Relaxed surfaces of Rh2InPb (Fm-3m)

Miller indices refer to the conventional cell with roughly a = 6.5 Å. A slab's termination, or an adsorbate's site, needn't be the most stable one. Unless it was free, the lattice is the bulk crystal's, which may come from another functional.

A (100) slab with CO added as an adsorbate (1 C, 6 In, 1 O, 6 Pb and 12 Rh atoms), relaxed in RPBE with the first 14 atoms held:
26
Lattice="6.6806 0 0 0 6.6806 0 0 0 24.4409" pbc="T T F"
Pb 3.34 0 5.909
In 0 0 6.234
Rh 1.691 1.512 7.792
Rh 4.99 1.512 7.792
Rh 1.691 5.169 7.792
Rh 4.99 5.169 7.792
In 0 3.34 9.017
Pb 3.34 3.34 9.09
In 3.34 0 9.401
Pb 0 0 9.478
Rh 1.713 1.67 10.97
Rh 4.967 1.67 10.97
Rh 1.713 5.01 10.97
Rh 4.967 5.01 10.97
Pb 0.012 3.34 12.435
Pb 3.429 0 12.707
In 3.269 3.34 12.652
In 0.042 0 12.831
Rh 5.036 1.839 14.104
Rh 5.036 4.842 14.104
Rh 1.806 1.438 14.479
Rh 1.806 5.242 14.479
In 0.129 3.34 15.606
C 1.913 0 15.891
Pb 3.472 3.34 16.139
O 1.987 0 17.079

A (100) slab with CO added as an adsorbate (1 C, 6 In, 1 O, 6 Pb and 12 Rh atoms), relaxed in RPBE with the first 14 atoms held:
26
Lattice="6.6806 0 0 0 6.6806 0 0 0 24.4409" pbc="T T F"
Pb 3.34 0 5.909
In 0 0 6.234
Rh 1.691 1.512 7.792
Rh 4.99 1.512 7.792
Rh 1.691 5.169 7.792
Rh 4.99 5.169 7.792
In 0 3.34 9.017
Pb 3.34 3.34 9.09
In 3.34 0 9.401
Pb 0 0 9.478
Rh 1.713 1.67 10.97
Rh 4.967 1.67 10.97
Rh 1.713 5.01 10.97
Rh 4.967 5.01 10.97
Pb 6.675 3.342 12.447
In 3.362 3.361 12.551
Pb 3.331 6.677 12.778
In 6.652 6.643 12.92
Rh 1.694 1.809 14.079
Rh 4.975 1.844 14.123
Rh 1.696 4.83 14.115
Rh 4.889 5.02 14.562
In 0.036 3.264 15.672
C 4.858 5.965 16.149
Pb 3.29 3.097 16.158
O 4.836 6.47 17.204

A (100) slab (6 In, 6 Pb and 12 Rh atoms), relaxed in RPBE with the first 14 atoms held:
24
Lattice="6.6806 0 0 0 6.6806 0 0 0 24.4409" pbc="T T F"
Pb 3.34 0 5.909
In 0 0 6.234
Rh 1.691 1.512 7.792
Rh 4.99 1.512 7.792
Rh 1.691 5.169 7.792
Rh 4.99 5.169 7.792
In 0 3.34 9.017
Pb 3.34 3.34 9.09
In 3.34 0 9.401
Pb 0 0 9.478
Rh 1.713 1.67 10.97
Rh 4.967 1.67 10.97
Rh 1.713 5.01 10.97
Rh 4.967 5.01 10.97
Pb 0.011 3.34 12.466
In 3.352 3.34 12.541
In 0.024 0 12.927
Pb 3.363 0 12.85
Rh 1.718 1.826 14.155
Rh 5.012 1.827 14.153
Rh 1.718 4.854 14.155
Rh 5.012 4.854 14.153
In 0.024 3.34 15.708
Pb 3.366 3.34 16.031
